Relaxed structures from a DFT study of the CsCl-type NiAl(110) / 3.4 O atoms per nm² / CsCl-type NiAl(110) junction

They can include metastable forms and reference structures, such as a clean host or a free molecule. Learned potentials proposed many of the starting structures, and made any amorphous part.

The stack (48 Al, 48 Ni and 2 O atoms), relaxed in r2SCAN under constraints:
98
Lattice="7.0148 0 0 2.3382 8.267 0 0 0 32" pbc="T T F"
Ni 3.507 0 6.5
Al 5.846 0.827 6.5
Ni 1.169 1.653 6.5
Al 3.507 2.48 6.5
Ni 5.846 3.307 6.5
Al 1.169 4.133 6.5
Ni 3.507 4.96 6.5
Al 5.846 5.787 6.5
Ni 8.184 6.614 6.5
Al 3.507 7.44 6.5
Ni 0 0 8.525
Al 2.338 0.827 8.525
Ni 4.676 1.653 8.525
Al 7.015 2.48 8.525
Ni 2.338 3.307 8.525
Al 4.676 4.133 8.525
Ni 7.015 4.96 8.525
Al 2.338 5.787 8.525
Ni 4.676 6.614 8.525
Al 7.015 7.44 8.525
Ni 3.524 0 10.527
Ni 1.165 1.662 10.519
Al 3.5 2.486 10.531
Ni 8.193 6.606 10.543
Al 3.506 7.434 10.527
Al 5.857 0.806 10.559
Ni 5.817 3.294 10.572
Al 8.152 4.143 10.554
Ni 3.503 4.958 10.57
Al 5.85 5.77 10.554
Al 2.316 0.823 12.509
Ni 4.647 1.651 12.533
Al 7.016 2.427 12.532
Ni 2.296 3.296 12.519
Ni 4.663 6.647 12.494
Ni 6.964 4.944 12.636
Al 2.329 5.728 12.624
Al 6.975 7.411 12.559
Ni 2.397 8.152 12.608
Al 4.658 4.166 12.666
Ni 3.468 0.13 14.473
Al 5.815 0.702 14.527
Al 3.429 2.537 14.543
Ni 5.831 3.03 14.495
Ni 8.096 6.609 14.508
Ni 1.155 1.569 14.556
Al 8.031 4.092 14.628
Al 3.671 7.26 14.761
O 3.818 5.638 15.529
Al 4.888 4.396 16.24
Al 6.659 7.308 16.444
Ni 4.582 1.689 16.506
Al 2.254 5.586 16.456
Ni 9.068 8.07 16.535
Ni 2.241 0.595 16.573
Al 6.961 2.302 16.55
Ni 2.226 3.087 16.58
O 6.099 5.625 16.762
Al 3.533 7.365 18.393
Al 5.76 0.705 18.545
Al 3.407 2.343 18.535
Al 8.108 4.008 18.526
Al 5.808 5.67 18.541
Ni 1.071 1.549 18.561
Ni 5.713 3.149 18.574
Ni 3.418 4.79 18.582
Ni 8.277 6.53 18.596
Ni 5.826 8.189 18.619
Ni 6.964 4.85 20.516
Ni 4.614 6.507 20.508
Ni 2.32 8.161 20.544
Al 2.276 0.717 20.569
Ni 4.606 1.537 20.572
Al 6.947 2.369 20.56
Ni 2.275 3.199 20.582
Al 4.614 4.018 20.565
Al 2.298 5.674 20.574
Al 6.981 7.321 20.556
Al 5.79 0.712 22.573
Ni 1.113 1.539 22.573
Al 3.452 2.365 22.573
Ni 5.79 3.192 22.573
Al 8.128 4.019 22.573
Ni 3.452 4.846 22.573
Al 5.79 5.672 22.573
Ni 8.128 6.499 22.573
Al 3.452 7.326 22.573
Ni 5.79 8.152 22.573
Al 2.282 0.712 24.598
Ni 4.621 1.539 24.598
Al 6.959 2.365 24.598
Ni 2.282 3.192 24.598
Al 4.621 4.019 24.598
Ni 6.959 4.846 24.598
Al 2.282 5.672 24.598
Ni 4.621 6.499 24.598
Al 6.959 7.326 24.598
Ni 9.297 8.152 24.598

The stack (48 Al, 48 Ni and 2 O atoms), relaxed in r2SCAN under constraints:
98
Lattice="7.0148 0 0 2.3382 8.267 0 0 0 32" pbc="T T F"
Ni 3.507 0 6.5
Al 5.846 0.827 6.5
Ni 1.169 1.653 6.5
Al 3.507 2.48 6.5
Ni 5.846 3.307 6.5
Al 1.169 4.133 6.5
Ni 3.507 4.96 6.5
Al 5.846 5.787 6.5
Ni 8.184 6.614 6.5
Al 3.507 7.44 6.5
Ni 0 0 8.525
Al 2.338 0.827 8.525
Ni 4.676 1.653 8.525
Al 7.015 2.48 8.525
Ni 2.338 3.307 8.525
Al 4.676 4.133 8.525
Ni 7.015 4.96 8.525
Al 2.338 5.787 8.525
Ni 4.676 6.614 8.525
Al 7.015 7.44 8.525
Ni 3.498 0.001 10.55
Al 5.829 0.829 10.544
Ni 1.154 1.651 10.545
Ni 5.841 3.294 10.513
Ni 3.516 4.976 10.524
Al 5.864 5.78 10.546
Ni 8.198 6.606 10.538
Al 3.492 2.485 10.566
Al 1.173 4.129 10.584
Al 3.514 7.441 10.55
Al 7.005 2.485 12.544
Al 4.683 4.137 12.509
Al 2.348 5.786 12.548
Al 7.039 7.429 12.53
Ni 6.99 0.005 12.554
Al 2.319 0.833 12.558
Ni 4.65 1.666 12.623
Ni 4.723 6.592 12.573
Ni 2.346 3.289 12.697
Ni 7.011 4.984 12.656
Ni 5.849 8.213 14.428
Ni 1.065 1.604 14.519
Ni 5.841 3.337 14.455
Ni 3.573 4.998 14.46
Ni 8.253 6.663 14.539
Al 3.543 7.43 14.553
Al 5.762 0.827 14.666
Al 1.183 4.16 14.663
Al 3.549 2.548 14.778
Al 5.875 5.817 14.917
Ni 0.102 0.092 16.531
Al 2.557 0.585 16.535
O 3.286 2.263 16.539
Al 6.866 2.708 16.536
O 1.217 4.113 16.539
Ni 4.78 4.309 16.541
Al 2.437 5.68 16.536
Ni 7.031 7.473 16.541
Al 5.876 5.817 18.158
Al 3.552 2.548 18.299
Al 5.764 0.822 18.399
Al 1.185 4.158 18.412
Ni 8.257 6.657 18.538
Al 3.543 7.43 18.509
Ni 1.066 1.602 18.555
Ni 5.849 3.331 18.621
Ni 3.569 5 18.614
Ni 5.845 8.217 18.648
Ni 2.351 3.291 20.393
Ni 7.012 4.977 20.431
Ni 6.996 0 20.519
Al 2.324 0.834 20.514
Ni 4.658 1.662 20.453
Al 7.016 2.479 20.527
Al 2.344 5.784 20.524
Ni 4.717 6.595 20.5
Al 7.038 7.426 20.534
Al 4.684 4.136 20.55
Al 5.848 0.823 22.515
Ni 1.172 1.649 22.515
Al 3.51 2.476 22.515
Ni 5.848 3.303 22.515
Al 1.172 4.129 22.515
Ni 3.51 4.956 22.515
Al 5.848 5.783 22.515
Ni 8.186 6.61 22.515
Al 3.51 7.436 22.515
Ni 5.848 8.263 22.515
Al 2.341 0.823 24.54
Ni 4.679 1.649 24.54
Al 7.017 2.476 24.54
Ni 2.341 3.303 24.54
Al 4.679 4.129 24.54
Ni 7.017 4.956 24.54
Al 2.341 5.783 24.54
Ni 4.679 6.61 24.54
Al 7.017 7.436 24.54
Ni 2.341 8.263 24.54

The stack (48 Al, 48 Ni and 2 O atoms), relaxed in r2SCAN under constraints:
98
Lattice="7.0148 0 0 2.3382 8.267 0 0 0 32" pbc="T T F"
Ni 3.507 0 6.5
Al 5.846 0.827 6.5
Ni 1.169 1.653 6.5
Al 3.507 2.48 6.5
Ni 5.846 3.307 6.5
Al 1.169 4.133 6.5
Ni 3.507 4.96 6.5
Al 5.846 5.787 6.5
Ni 8.184 6.614 6.5
Al 3.507 7.44 6.5
Ni 0 0 8.525
Al 2.338 0.827 8.525
Ni 4.676 1.653 8.525
Al 7.015 2.48 8.525
Ni 2.338 3.307 8.525
Al 4.676 4.133 8.525
Ni 7.015 4.96 8.525
Al 2.338 5.787 8.525
Ni 4.676 6.614 8.525
Al 7.015 7.44 8.525
Al 5.844 0.831 10.52
Al 3.503 2.478 10.516
Al 8.176 4.125 10.536
Ni 3.512 4.954 10.513
Ni 8.163 6.635 10.532
Al 3.513 7.438 10.522
Ni 3.5 0.003 10.61
Ni 1.168 1.645 10.612
Ni 5.867 3.293 10.559
Al 5.854 5.792 10.552
Ni 4.674 1.717 12.477
Ni 2.356 3.294 12.529
Al 4.676 4.143 12.515
Al 2.335 5.766 12.474
Ni 2.343 8.224 12.474
Ni 7.028 4.935 12.57
Ni 4.642 6.595 12.558
Al 2.333 0.806 12.701
Al 7.024 2.407 12.703
Al 7.009 7.524 12.651
Ni 8.281 6.62 14.412
Ni 5.833 0.84 14.532
Al 3.526 2.365 14.524
Ni 5.752 3.36 14.542
Ni 3.505 4.988 14.468
Al 5.9 5.805 14.533
Al 1.196 4.204 14.606
Al 3.401 7.593 14.622
O 2.4 0.653 14.688
O 5.847 6.205 16.349
Al 7.052 2.655 16.43
Al 7.184 7.533 16.415
Al 2.347 1.054 16.503
Ni 2.496 3.5 16.494
Al 4.722 4.495 16.512
Ni 2.414 6.019 16.505
Ni 6.981 0.239 16.625
Ni 4.742 1.871 16.568
Al 8.239 4.452 18.334
Al 5.914 6.053 18.336
Al 3.576 7.602 18.386
Ni 3.606 0.264 18.479
Ni 1.22 1.924 18.466
Al 3.572 2.716 18.521
Ni 5.891 3.565 18.507
Al 5.912 1.093 18.563
Ni 3.573 5.142 18.559
Ni 8.243 6.902 18.562
Ni 7.079 5.213 20.425
Ni 4.746 6.856 20.426
Ni 0.084 0.223 20.505
Al 2.393 1.067 20.484
Ni 4.735 1.904 20.524
Al 7.086 2.733 20.5
Ni 2.38 3.565 20.478
Al 4.744 4.381 20.52
Al 2.403 6.027 20.516
Al 7.072 7.687 20.515
Ni 3.57 0.244 22.512
Al 5.908 1.071 22.512
Ni 1.232 1.898 22.512
Al 3.57 2.724 22.512
Ni 5.908 3.551 22.512
Al 8.247 4.378 22.512
Ni 3.57 5.204 22.512
Al 5.908 6.031 22.512
Ni 8.247 6.858 22.512
Al 3.57 7.684 22.512
Ni 7.077 0.244 24.537
Al 2.401 1.071 24.537
Ni 4.739 1.898 24.537
Al 7.077 2.724 24.537
Ni 2.401 3.551 24.537
Al 4.739 4.378 24.537
Ni 7.077 5.204 24.537
Al 2.401 6.031 24.537
Ni 4.739 6.858 24.537
Al 7.077 7.684 24.537

The stack (50 Al, 50 Ni and 2 O atoms), relaxed in r2SCAN under constraints:
102
Lattice="7.0148 0 0 2.3382 8.267 0 0 0 32" pbc="T T F"
Ni 3.507 0 6.5
Al 5.846 0.827 6.5
Ni 1.169 1.653 6.5
Al 3.507 2.48 6.5
Ni 5.846 3.307 6.5
Al 1.169 4.133 6.5
Ni 3.507 4.96 6.5
Al 5.846 5.787 6.5
Ni 8.184 6.614 6.5
Al 3.507 7.44 6.5
Ni 0 0 8.525
Al 2.338 0.827 8.525
Ni 4.676 1.653 8.525
Al 7.015 2.48 8.525
Ni 2.338 3.307 8.525
Al 4.676 4.133 8.525
Ni 7.015 4.96 8.525
Al 2.338 5.787 8.525
Ni 4.676 6.614 8.525
Al 7.015 7.44 8.525
Ni 3.496 0.013 10.546
Ni 5.878 3.316 10.529
Ni 3.519 4.968 10.512
Ni 8.178 6.627 10.53
Al 5.853 0.834 10.558
Ni 1.181 1.667 10.565
Al 3.52 2.482 10.552
Al 1.178 4.139 10.561
Al 5.845 5.798 10.553
Al 3.504 7.453 10.554
Al 4.716 4.111 12.501
Al 2.335 5.788 12.52
Al 6.968 7.467 12.534
Al 2.336 0.823 12.587
Ni 4.687 1.638 12.6
Al 7.022 2.466 12.578
Ni 2.368 3.297 12.61
Ni 7.013 4.995 12.614
Ni 4.626 6.616 12.609
Ni 2.337 8.247 12.621
Al 1.187 4.155 14.481
Ni 3.713 4.709 14.498
Ni 1.17 1.604 14.602
Ni 5.82 3.301 14.558
Ni 7.885 6.803 14.555
Ni 5.829 8.263 14.645
Al 5.875 0.907 14.693
Al 3.53 2.412 14.67
Al 5.807 5.816 14.688
Al 3.525 7.478 14.704
O 2.506 6.036 15.197
O 8.18 4.163 16.261
Al 2.474 1.027 16.765
Ni 4.857 1.938 16.813
Al 7.161 2.722 16.754
Al 4.88 4.385 16.771
Al 7.157 7.789 16.788
Ni 0.164 0.329 16.856
Ni 2.801 3.399 16.904
Ni 4.867 6.9 16.9
Ni 6.974 5.491 16.961
Al 2.486 6.046 16.977
Ni 1.335 1.954 18.838
Ni 6.061 3.585 18.849
Ni 3.674 5.206 18.845
Ni 8.319 6.904 18.848
Ni 3.661 0.296 18.858
Al 6.013 1.111 18.871
Al 3.719 2.734 18.924
Al 1.338 4.413 18.938
Al 3.665 7.735 18.88
Al 5.971 6.09 18.957
Ni 0.153 0.267 20.893
Al 2.496 1.101 20.901
Ni 4.853 1.921 20.913
Al 7.183 2.748 20.904
Ni 2.509 3.574 20.929
Al 4.843 4.403 20.905
Ni 7.168 5.233 20.947
Al 2.495 6.063 20.898
Ni 4.81 6.885 20.929
Al 7.167 7.719 20.906
Ni 3.673 0.281 22.933
Al 6.011 1.108 22.933
Ni 1.334 1.935 22.933
Al 3.673 2.761 22.933
Ni 6.011 3.588 22.933
Al 1.334 4.415 22.933
Ni 3.673 5.241 22.933
Al 6.011 6.068 22.933
Ni 8.349 6.895 22.933
Al 3.673 7.722 22.933
Ni 0.165 0.281 24.958
Al 2.504 1.108 24.958
Ni 4.842 1.935 24.958
Al 7.18 2.761 24.958
Ni 2.504 3.588 24.958
Al 4.842 4.415 24.958
Ni 7.18 5.241 24.958
Al 2.504 6.068 24.958
Ni 4.842 6.895 24.958
Al 7.18 7.722 24.958

One of the parted halves (24 Al, 24 Ni and 2 O atoms), relaxed in r2SCAN with the first 20 atoms held:
50
Lattice="7.0148 0 0 2.3382 8.267 0 0 0 32" pbc="T T F"
Al 5.841 0.82 22.652
Ni 1.165 1.647 22.652
Al 3.503 2.474 22.652
Ni 5.841 3.3 22.652
Al 8.179 4.127 22.652
Ni 3.503 4.954 22.652
Al 5.841 5.781 22.652
Ni 8.179 6.607 22.652
Al 3.503 7.434 22.652
Ni 5.841 8.261 22.652
Al 2.334 0.82 24.677
Ni 4.672 1.647 24.677
Al 7.01 2.474 24.677
Ni 2.334 3.3 24.677
Al 4.672 4.127 24.677
Ni 7.01 4.954 24.677
Al 2.334 5.781 24.677
Ni 4.672 6.607 24.677
Al 7.01 7.434 24.677
Ni 9.348 8.261 24.677
O 3.554 5.331 15.737
Al 1.943 5.775 16.416
O 8.101 4.145 16.511
Al 2.522 0.808 16.571
Al 7.107 2.622 16.572
Al 4.408 4.034 16.598
Ni 0.073 0.177 16.717
Ni 4.839 1.727 16.694
Ni 4.595 6.7 16.725
Ni 7.092 7.531 16.734
Al 1.213 4.143 18.455
Al 5.925 5.818 18.492
Al 5.823 0.807 18.633
Al 3.473 2.472 18.597
Ni 5.803 3.332 18.647
Ni 8.284 6.609 18.642
Al 3.515 7.459 18.649
Ni 1.133 1.664 18.652
Ni 3.566 4.977 18.745
Ni 5.823 8.257 18.661
Ni 7.022 4.947 20.545
Ni 7.001 0.008 20.642
Al 2.329 0.822 20.647
Ni 4.658 1.647 20.626
Al 6.998 2.484 20.635
Ni 2.309 3.302 20.601
Ni 4.696 6.594 20.636
Al 7.017 7.423 20.639
Al 4.683 4.123 20.668
Al 2.335 5.786 20.658

One of the parted halves (25 Al, 25 Ni and 1 O atoms), relaxed in r2SCAN with the first 20 atoms held:
51
Lattice="7.0148 0 0 2.3382 8.267 0 0 0 32" pbc="T T F"
Ni 3.507 0 6.5
Al 5.846 0.827 6.5
Ni 1.169 1.653 6.5
Al 3.507 2.48 6.5
Ni 5.846 3.307 6.5
Al 1.169 4.133 6.5
Ni 3.507 4.96 6.5
Al 5.846 5.787 6.5
Ni 8.184 6.614 6.5
Al 3.507 7.44 6.5
Ni 0 0 8.525
Al 2.338 0.827 8.525
Ni 4.676 1.653 8.525
Al 7.015 2.48 8.525
Ni 2.338 3.307 8.525
Al 4.676 4.133 8.525
Ni 7.015 4.96 8.525
Al 2.338 5.787 8.525
Ni 4.676 6.614 8.525
Al 7.015 7.44 8.525
Al 5.846 0.828 10.536
Ni 1.174 1.648 10.55
Al 3.51 2.489 10.538
Ni 5.855 3.322 10.526
Al 1.188 4.133 10.537
Ni 3.522 4.97 10.543
Ni 3.506 0.016 10.56
Al 5.846 5.802 10.551
Ni 8.179 6.615 10.553
Al 3.504 7.444 10.557
Ni 4.683 1.672 12.53
Al 7.012 2.489 12.534
Ni 7.054 4.961 12.523
Ni 6.962 0.014 12.575
Al 2.329 0.826 12.589
Ni 2.365 3.278 12.571
Al 4.691 4.144 12.555
Al 2.356 5.778 12.552
Ni 4.676 6.646 12.598
Al 7.001 7.445 12.586
Ni 5.9 3.348 14.423
Ni 8.201 6.561 14.448
Ni 1.098 1.668 14.461
Ni 3.507 4.931 14.485
Ni 5.74 8.152 14.538
Al 5.845 5.74 14.647
Al 5.832 0.826 14.749
Al 3.507 2.493 14.745
Al 1.182 4.118 14.686
Al 3.443 7.414 14.673
O 4.329 1.188 15.669

One of the parted halves (29 Al, 29 Ni and 2 O atoms), relaxed in r2SCAN with the first 20 atoms held:
60
Lattice="7.0148 0 0 2.3382 8.267 0 0 0 32" pbc="T T F"
Ni 3.507 0 6.5
Al 5.846 0.827 6.5
Ni 1.169 1.653 6.5
Al 3.507 2.48 6.5
Ni 5.846 3.307 6.5
Al 1.169 4.133 6.5
Ni 3.507 4.96 6.5
Al 5.846 5.787 6.5
Ni 8.184 6.614 6.5
Al 3.507 7.44 6.5
Ni 0 0 8.525
Al 2.338 0.827 8.525
Ni 4.676 1.653 8.525
Al 7.015 2.48 8.525
Ni 2.338 3.307 8.525
Al 4.676 4.133 8.525
Ni 7.015 4.96 8.525
Al 2.338 5.787 8.525
Ni 4.676 6.614 8.525
Al 7.015 7.44 8.525
Al 5.836 0.83 10.536
Ni 1.16 1.652 10.537
Ni 5.834 3.307 10.517
Ni 3.51 4.954 10.54
Ni 8.199 6.625 10.543
Al 3.519 7.434 10.548
Ni 5.846 8.262 10.533
Al 3.497 2.483 10.552
Al 8.177 4.143 10.569
Al 5.862 5.779 10.565
Ni 6.998 0.006 12.546
Al 2.343 0.824 12.534
Al 7.003 2.497 12.531
Ni 4.669 1.66 12.572
Ni 2.336 3.326 12.608
Al 4.694 4.128 12.571
Al 2.347 5.789 12.562
Ni 4.703 6.588 12.591
Al 7.002 7.442 12.563
Ni 7.027 4.97 12.683
Ni 1.132 1.651 14.449
Ni 3.542 4.972 14.545
Al 3.505 7.454 14.545
Ni 3.429 0.051 14.565
Al 5.83 0.789 14.567
Al 3.479 2.488 14.632
Ni 5.88 3.247 14.567
Ni 8.23 6.641 14.551
Al 1.196 4.124 14.719
Al 5.906 5.814 14.718
Ni 4.854 1.701 16.477
Ni 4.459 6.489 16.484
Ni 6.921 7.474 16.483
Ni 9.31 8.184 16.51
Al 4.635 4.084 16.605
Al 2.1 5.738 16.631
Al 7.197 2.648 16.702
O 8.19 4.166 16.674
Al 2.582 0.672 16.794
O 1.071 1.323 17.463

One of the parted halves (20 Al and 20 Ni atoms), relaxed in r2SCAN with the first 20 atoms held:
40
Lattice="7.0148 0 0 2.3382 8.267 0 0 0 32" pbc="T T F"
Al 5.841 0.82 22.652
Ni 1.165 1.647 22.652
Al 3.503 2.474 22.652
Ni 5.841 3.3 22.652
Al 8.179 4.127 22.652
Ni 3.503 4.954 22.652
Al 5.841 5.781 22.652
Ni 8.179 6.607 22.652
Al 3.503 7.434 22.652
Ni 5.841 8.261 22.652
Al 2.334 0.82 24.677
Ni 4.672 1.647 24.677
Al 7.01 2.474 24.677
Ni 2.334 3.3 24.677
Al 4.672 4.127 24.677
Ni 7.01 4.954 24.677
Al 2.334 5.781 24.677
Ni 4.672 6.607 24.677
Al 7.01 7.434 24.677
Ni 9.348 8.261 24.677
Al 5.842 0.821 18.543
Al 3.503 2.474 18.543
Al 8.179 4.127 18.543
Al 5.841 5.781 18.543
Al 3.503 7.434 18.543
Ni 1.165 1.647 18.722
Ni 5.841 3.301 18.722
Ni 3.503 4.954 18.722
Ni 8.18 6.608 18.722
Ni 5.841 8.261 18.722
Al 2.334 0.821 20.631
Al 7.01 2.474 20.631
Al 4.672 4.127 20.631
Al 2.334 5.781 20.631
Al 7.01 7.434 20.631
Ni 4.673 1.647 20.661
Ni 2.334 3.301 20.661
Ni 7.01 4.954 20.661
Ni 4.672 6.607 20.661
Ni 9.349 8.261 20.661

One of the parted halves (25 Al and 25 Ni atoms), relaxed in r2SCAN with the first 20 atoms held:
50
Lattice="7.0148 0 0 2.3382 8.267 0 0 0 32" pbc="T T F"
Ni 3.507 0 6.5
Al 5.846 0.827 6.5
Ni 1.169 1.653 6.5
Al 3.507 2.48 6.5
Ni 5.846 3.307 6.5
Al 1.169 4.133 6.5
Ni 3.507 4.96 6.5
Al 5.846 5.787 6.5
Ni 8.184 6.614 6.5
Al 3.507 7.44 6.5
Ni 0 0 8.525
Al 2.338 0.827 8.525
Ni 4.676 1.653 8.525
Al 7.015 2.48 8.525
Ni 2.338 3.307 8.525
Al 4.676 4.133 8.525
Ni 7.015 4.96 8.525
Al 2.338 5.787 8.525
Ni 4.676 6.614 8.525
Al 7.015 7.44 8.525
Ni 3.508 0 10.549
Al 5.846 0.827 10.539
Ni 1.169 1.653 10.549
Al 3.508 2.48 10.539
Ni 5.846 3.307 10.549
Al 1.169 4.134 10.539
Ni 3.507 4.96 10.549
Al 5.846 5.787 10.539
Ni 8.184 6.614 10.549
Al 3.508 7.44 10.539
Ni 0 0 12.543
Ni 4.677 1.654 12.543
Ni 2.339 3.307 12.543
Ni 7.015 4.961 12.542
Ni 4.677 6.614 12.542
Al 2.339 0.827 12.573
Al 7.015 2.48 12.573
Al 4.677 4.134 12.573
Al 2.339 5.787 12.573
Al 7.015 7.441 12.573
Ni 3.507 0 14.486
Ni 1.169 1.654 14.486
Ni 5.846 3.307 14.486
Ni 3.508 4.961 14.486
Ni 8.184 6.614 14.486
Al 5.846 0.827 14.658
Al 3.508 2.481 14.659
Al 1.169 4.134 14.658
Al 5.846 5.787 14.658
Al 3.508 7.441 14.658

One of the parted halves (24 Al, 24 Ni and 2 O atoms), relaxed in r2SCAN with the first 20 atoms held:
50
Lattice="7.0148 0 0 2.3382 8.267 0 0 0 32" pbc="T T F"
Al 5.841 0.82 22.652
Ni 1.165 1.647 22.652
Al 3.503 2.474 22.652
Ni 5.841 3.3 22.652
Al 8.179 4.127 22.652
Ni 3.503 4.954 22.652
Al 5.841 5.781 22.652
Ni 8.179 6.607 22.652
Al 3.503 7.434 22.652
Ni 5.841 8.261 22.652
Al 2.334 0.82 24.677
Ni 4.672 1.647 24.677
Al 7.01 2.474 24.677
Ni 2.334 3.3 24.677
Al 4.672 4.127 24.677
Ni 7.01 4.954 24.677
Al 2.334 5.781 24.677
Ni 4.672 6.607 24.677
Al 7.01 7.434 24.677
Ni 9.348 8.261 24.677
Ni 5.221 1.659 16.509
O 3.438 2.46 16.536
Al 2.568 0.752 16.586
Al 7.285 2.68 16.574
Al 4.507 4.056 16.62
O 1.2 4.237 16.557
Al 2.049 5.887 16.591
Ni 0.158 0.168 16.666
Ni 4.433 6.536 16.709
Ni 7.07 7.567 16.793
Al 3.487 2.458 18.519
Al 1.199 4.175 18.504
Al 5.911 5.798 18.469
Al 5.818 0.787 18.596
Ni 5.843 3.284 18.644
Ni 1.156 1.645 18.682
Ni 3.562 4.992 18.69
Al 3.484 7.45 18.66
Ni 5.778 8.231 18.729
Ni 8.215 6.627 18.753
Ni 6.988 0.006 20.642
Ni 4.658 1.65 20.602
Al 7.006 2.479 20.644
Ni 2.335 3.304 20.557
Al 4.686 4.12 20.637
Ni 7.011 4.949 20.578
Ni 4.696 6.585 20.629
Al 2.321 0.823 20.667
Al 2.347 5.774 20.669
Al 7.002 7.43 20.678

One of the parted halves (25 Al, 25 Ni and 1 O atoms), relaxed in r2SCAN with the first 20 atoms held:
51
Lattice="7.0148 0 0 2.3382 8.267 0 0 0 32" pbc="T T F"
Ni 3.507 0 6.5
Al 5.846 0.827 6.5
Ni 1.169 1.653 6.5
Al 3.507 2.48 6.5
Ni 5.846 3.307 6.5
Al 1.169 4.133 6.5
Ni 3.507 4.96 6.5
Al 5.846 5.787 6.5
Ni 8.184 6.614 6.5
Al 3.507 7.44 6.5
Ni 0 0 8.525
Al 2.338 0.827 8.525
Ni 4.676 1.653 8.525
Al 7.015 2.48 8.525
Ni 2.338 3.307 8.525
Al 4.676 4.133 8.525
Ni 7.015 4.96 8.525
Al 2.338 5.787 8.525
Ni 4.676 6.614 8.525
Al 7.015 7.44 8.525
Al 5.848 0.837 10.537
Ni 1.178 1.669 10.525
Al 3.525 2.48 10.537
Ni 5.859 3.317 10.544
Al 3.508 7.442 10.536
Ni 5.851 8.262 10.55
Al 8.183 4.149 10.551
Ni 3.502 4.963 10.553
Al 5.842 5.791 10.557
Ni 8.183 6.63 10.559
Ni 0.007 0.018 12.529
Al 2.335 0.835 12.534
Ni 2.376 3.308 12.523
Ni 4.702 1.625 12.571
Al 7.028 2.491 12.555
Al 4.692 4.125 12.552
Ni 7.012 4.993 12.597
Al 2.323 5.791 12.585
Ni 4.623 6.627 12.573
Al 7.005 7.44 12.588
Ni 1.223 1.695 14.422
Ni 3.522 4.909 14.449
Ni 3.434 0.014 14.46
Ni 5.843 3.277 14.484
Ni 8.077 6.498 14.537
Al 1.166 4.086 14.648
Al 5.843 0.838 14.744
Al 3.519 2.464 14.685
Al 5.779 5.76 14.673
Al 3.493 7.439 14.748
O 9.005 7.801 15.667

One of the parted halves (24 Al, 24 Ni and 1 O atoms), relaxed in r2SCAN with the first 20 atoms held:
49
Lattice="7.0148 0 0 2.3382 8.267 0 0 0 32" pbc="T T F"
Al 5.841 0.82 22.652
Ni 1.165 1.647 22.652
Al 3.503 2.474 22.652
Ni 5.841 3.3 22.652
Al 8.179 4.127 22.652
Ni 3.503 4.954 22.652
Al 5.841 5.781 22.652
Ni 8.179 6.607 22.652
Al 3.503 7.434 22.652
Ni 5.841 8.261 22.652
Al 2.334 0.82 24.677
Ni 4.672 1.647 24.677
Al 7.01 2.474 24.677
Ni 2.334 3.3 24.677
Al 4.672 4.127 24.677
Ni 7.01 4.954 24.677
Al 2.334 5.781 24.677
Ni 4.672 6.607 24.677
Al 7.01 7.434 24.677
Ni 9.348 8.261 24.677
O 8.16 4.157 16.533
Al 2.522 0.655 16.568
Al 7.159 2.612 16.579
Al 4.603 4.102 16.629
Al 1.995 5.813 16.565
Ni 0.078 0.115 16.696
Ni 4.865 1.726 16.678
Ni 4.382 6.501 16.698
Ni 7.031 7.532 16.761
Al 3.492 2.463 18.548
Al 1.182 4.13 18.476
Al 5.891 5.808 18.456
Al 5.825 0.797 18.616
Ni 1.16 1.629 18.645
Ni 5.841 3.283 18.686
Ni 3.51 4.984 18.669
Ni 8.202 6.622 18.716
Al 3.492 7.443 18.652
Ni 5.822 8.249 18.72
Ni 4.673 1.653 20.636
Al 7.017 2.472 20.644
Ni 2.325 3.303 20.563
Al 4.668 4.127 20.639
Ni 7 4.945 20.552
Ni 4.686 6.589 20.625
Ni 9.334 8.262 20.645
Al 2.33 0.826 20.656
Al 2.333 5.771 20.658
Al 7.002 7.426 20.673
